Relaxed surfaces of AlTiN2 (P4/mmm)

Miller indices refer to the conventional cell with roughly a = 2.9 Å, c = 4.3 Å. A slab's termination, or an adsorbate's site, needn't be the most stable one. Unless it was free, the lattice is the bulk crystal's, which may come from another functional.

A (001) slab with H added as an adsorbate (8 Al, 1 H, 16 N and 8 Ti atoms), relaxed in r2SCAN with the first 16 atoms held:
33
Lattice="5.854 0 0 0 5.854 0 0 0 21.0066" pbc="T T F"
N 0 0 6.126
N 2.927 0 6.126
N 0 2.927 6.126
N 2.927 2.927 6.126
Ti 1.464 1.464 6.182
Ti 4.391 1.464 6.182
Ti 1.464 4.391 6.182
Ti 4.391 4.391 6.182
Al 0 0 8.202
Al 2.927 0 8.202
N 1.464 1.464 8.202
N 4.391 1.464 8.202
Al 0 2.927 8.202
Al 2.927 2.927 8.202
N 1.464 4.391 8.202
N 4.391 4.391 8.202
N 0 0 10.187
N 2.927 0 10.301
Ti 1.431 1.431 10.327
Ti 4.423 1.431 10.327
N 0 2.927 10.301
N 2.927 2.927 10.257
Ti 1.431 4.423 10.327
Ti 4.423 4.423 10.327
Al 2.927 0 12.348
Al 0 2.927 12.348
Al 2.927 2.927 12.333
N 1.483 1.483 12.41
N 4.371 1.483 12.41
N 1.483 4.371 12.41
N 4.371 4.371 12.41
Al 0 0 12.909
H 0 0 14.493

A (001) slab with H added as an adsorbate (8 Al, 1 H, 16 N and 8 Ti atoms), relaxed in r2SCAN with the first 16 atoms held:
33
Lattice="5.854 0 0 0 5.854 0 0 0 21.0066" pbc="T T F"
N 1.464 1.464 6.046
N 4.391 1.464 6.046
N 1.464 4.391 6.046
N 4.391 4.391 6.046
Al 0 0 6.158
Al 2.927 0 6.158
Al 0 2.927 6.158
Al 2.927 2.927 6.158
N 0 0 8.202
N 2.927 0 8.202
Ti 1.464 1.464 8.202
Ti 4.391 1.464 8.202
N 0 2.927 8.202
N 2.927 2.927 8.202
Ti 1.464 4.391 8.202
Ti 4.391 4.391 8.202
Al 0.026 0.026 10.302
Al 2.901 0.026 10.302
N 1.464 1.464 10.279
N 4.391 1.464 10.301
Al 0.026 2.901 10.302
Al 2.901 2.901 10.302
N 1.464 4.391 10.301
N 4.391 4.391 10.289
Ti 4.391 1.464 12.328
N 2.929 2.929 12.342
N 5.852 2.929 12.342
Ti 1.464 4.391 12.328
Ti 4.391 4.391 12.268
N 2.929 5.852 12.342
N 5.852 5.852 12.342
Ti 1.464 1.464 12.597
H 1.464 1.464 14.354

A (001) slab (8 Al, 16 N and 8 Ti atoms), relaxed in r2SCAN with the first 16 atoms held:
32
Lattice="5.854 0 0 0 5.854 0 0 0 21.0066" pbc="T T F"
N 0 0 6.126
N 2.927 0 6.126
N 0 2.927 6.126
N 2.927 2.927 6.126
Ti 1.464 1.464 6.182
Ti 4.391 1.464 6.182
Ti 1.464 4.391 6.182
Ti 4.391 4.391 6.182
Al 0 0 8.202
Al 2.927 0 8.202
N 1.464 1.464 8.202
N 4.391 1.464 8.202
Al 0 2.927 8.202
Al 2.927 2.927 8.202
N 1.464 4.391 8.202
N 4.391 4.391 8.202
N 0 0 10.298
N 2.927 0 10.298
Ti 1.463 1.463 10.288
Ti 4.391 1.463 10.288
N 0 2.927 10.298
N 2.927 2.927 10.299
Ti 1.463 4.391 10.288
Ti 4.391 4.391 10.288
Al 0 0 12.339
Al 2.927 0 12.339
Al 0 2.927 12.339
Al 2.927 2.927 12.339
N 1.463 1.463 12.449
N 4.391 1.463 12.449
N 1.463 4.391 12.449
N 4.391 4.391 12.449

A (001) slab with N added as an adsorbate (8 Al, 17 N and 8 Ti atoms), relaxed in r2SCAN with the first 16 atoms held:
33
Lattice="5.854 0 0 0 5.854 0 0 0 21.0066" pbc="T T F"
N 1.464 1.464 6.046
N 4.391 1.464 6.046
N 1.464 4.391 6.046
N 4.391 4.391 6.046
Al 0 0 6.158
Al 2.927 0 6.158
Al 0 2.927 6.158
Al 2.927 2.927 6.158
N 0 0 8.202
N 2.927 0 8.202
Ti 1.464 1.464 8.202
Ti 4.391 1.464 8.202
N 0 2.927 8.202
N 2.927 2.927 8.202
Ti 1.464 4.391 8.202
Ti 4.391 4.391 8.202
Al 0.067 0 10.307
Al 2.86 0 10.307
N 1.464 1.474 10.297
N 4.391 1.508 10.298
N 4.391 4.346 10.298
N 1.464 4.38 10.297
Al 0.082 2.927 10.391
Al 2.845 2.927 10.391
N 2.986 0 12.214
N 5.795 0 12.214
Ti 4.391 1.474 12.272
Ti 4.391 4.38 12.272
N 2.937 2.927 12.483
N 5.844 2.927 12.483
Ti 1.464 1.308 12.851
Ti 1.464 4.546 12.851
N 1.464 0 14.152

A (001) slab with N added as an adsorbate (8 Al, 17 N and 8 Ti atoms), relaxed in r2SCAN with the first 16 atoms held:
33
Lattice="5.854 0 0 0 5.854 0 0 0 21.0066" pbc="T T F"
N 1.464 1.464 6.046
N 4.391 1.464 6.046
N 1.464 4.391 6.046
N 4.391 4.391 6.046
Al 0 0 6.158
Al 2.927 0 6.158
Al 0 2.927 6.158
Al 2.927 2.927 6.158
N 0 0 8.202
N 2.927 0 8.202
Ti 1.464 1.464 8.202
Ti 4.391 1.464 8.202
N 0 2.927 8.202
N 2.927 2.927 8.202
Ti 1.464 4.391 8.202
Ti 4.391 4.391 8.202
Al 0 0.001 10.19
Al 2.927 0.001 10.324
N 1.476 1.476 10.323
N 4.378 1.476 10.323
Al 0 2.928 10.324
Al 2.927 2.928 10.32
N 1.475 4.379 10.323
N 4.379 4.379 10.323
N 0 0.002 12.041
N 2.927 0.002 12.379
Ti 1.441 1.442 12.417
Ti 4.413 1.442 12.417
N 0 2.929 12.379
N 2.927 2.929 12.393
Ti 1.441 4.415 12.417
Ti 4.413 4.415 12.417
N 0 0.002 13.439

A (001) slab (8 Al, 16 N and 8 Ti atoms), relaxed in HSE06+D4 with the first 16 atoms held:
32
Lattice="5.854 0 0 0 5.854 0 0 0 21.0066" pbc="T T F"
N 0 0 6.126
N 2.927 0 6.126
N 0 2.927 6.126
N 2.927 2.927 6.126
Ti 1.464 1.464 6.182
Ti 4.391 1.464 6.182
Ti 1.464 4.391 6.182
Ti 4.391 4.391 6.182
Al 0 0 8.202
Al 2.927 0 8.202
N 1.464 1.464 8.202
N 4.391 1.464 8.202
Al 0 2.927 8.202
Al 2.927 2.927 8.202
N 1.464 4.391 8.202
N 4.391 4.391 8.202
N 0 0 10.265
N 2.927 0 10.265
Ti 1.464 1.464 10.256
Ti 4.391 1.464 10.256
N 0 2.927 10.265
N 2.927 2.927 10.265
Ti 1.464 4.391 10.256
Ti 4.391 4.391 10.256
Al 0 0 12.278
Al 2.927 0 12.278
Al 0 2.927 12.278
Al 2.927 2.927 12.278
N 1.464 1.464 12.386
N 4.391 1.464 12.386
N 1.464 4.391 12.386
N 4.391 4.391 12.386

A (001) slab with H added as an adsorbate (8 Al, 1 H, 16 N and 8 Ti atoms), relaxed in HSE06+D4 with the first 16 atoms held:
33
Lattice="5.854 0 0 0 5.854 0 0 0 21.0066" pbc="T T F"
N 0 0 6.126
N 2.927 0 6.126
N 0 2.927 6.126
N 2.927 2.927 6.126
Ti 1.464 1.464 6.182
Ti 4.391 1.464 6.182
Ti 1.464 4.391 6.182
Ti 4.391 4.391 6.182
Al 0 0 8.202
Al 2.927 0 8.202
N 1.464 1.464 8.202
N 4.391 1.464 8.202
Al 0 2.927 8.202
Al 2.927 2.927 8.202
N 1.464 4.391 8.202
N 4.391 4.391 8.202
N 0 0 10.188
N 2.927 2.927 10.217
N 2.927 0 10.255
Ti 1.413 1.413 10.278
Ti 4.441 1.413 10.278
N 0 2.927 10.255
Ti 1.413 4.441 10.278
Ti 4.441 4.441 10.278
Al 2.927 2.927 12.231
Al 2.927 0 12.276
N 1.483 1.483 12.332
N 4.371 1.483 12.332
Al 0 2.927 12.276
N 1.483 4.371 12.332
N 4.371 4.371 12.332
Al 0 0 12.807
H 0 0 14.391

A (001) slab (8 Al, 16 N and 8 Ti atoms), relaxed in HSE06+D4 with the first 16 atoms held:
32
Lattice="5.854 0 0 0 5.854 0 0 0 21.0066" pbc="T T F"
N 1.464 1.464 6.046
N 4.391 1.464 6.046
N 1.464 4.391 6.046
N 4.391 4.391 6.046
Al 0 0 6.158
Al 2.927 0 6.158
Al 0 2.927 6.158
Al 2.927 2.927 6.158
N 0 0 8.202
N 2.927 0 8.202
Ti 1.464 1.464 8.202
Ti 4.391 1.464 8.202
N 0 2.927 8.202
N 2.927 2.927 8.202
Ti 1.464 4.391 8.202
Ti 4.391 4.391 8.202
Al 0 0 10.239
Al 2.927 0 10.239
Al 0 2.927 10.239
Al 2.927 2.927 10.239
N 1.464 1.464 10.257
N 4.391 1.464 10.257
N 1.464 4.391 10.257
N 4.391 4.391 10.257
Ti 1.464 1.464 12.229
Ti 4.391 1.464 12.229
Ti 1.464 4.391 12.229
Ti 4.391 4.391 12.229
N 0 0 12.311
N 2.927 0 12.311
N 0 2.927 12.311
N 2.927 2.927 12.311

A (001) slab with N added as an adsorbate (8 Al, 17 N and 8 Ti atoms), relaxed in HSE06+D4 with the first 16 atoms held:
33
Lattice="5.854 0 0 0 5.854 0 0 0 21.0066" pbc="T T F"
N 1.464 1.464 6.046
N 4.391 1.464 6.046
N 1.464 4.391 6.046
N 4.391 4.391 6.046
Al 0 0 6.158
Al 2.927 0 6.158
Al 0 2.927 6.158
Al 2.927 2.927 6.158
N 0 0 8.202
N 2.927 0 8.202
Ti 1.464 1.464 8.202
Ti 4.391 1.464 8.202
N 0 2.927 8.202
N 2.927 2.927 8.202
Ti 1.464 4.391 8.202
Ti 4.391 4.391 8.202
Al 0.067 0 10.256
Al 2.86 0 10.256
N 1.464 1.472 10.259
N 4.391 1.51 10.251
Al 0.084 2.927 10.345
Al 2.843 2.927 10.345
N 4.391 4.345 10.251
N 1.464 4.382 10.259
N 2.999 0 12.143
N 5.782 0 12.143
Ti 4.391 1.475 12.197
Ti 4.391 4.379 12.197
N 2.945 2.927 12.404
N 5.836 2.927 12.404
Ti 1.464 1.301 12.748
Ti 1.464 4.553 12.748
N 1.464 0 14.03
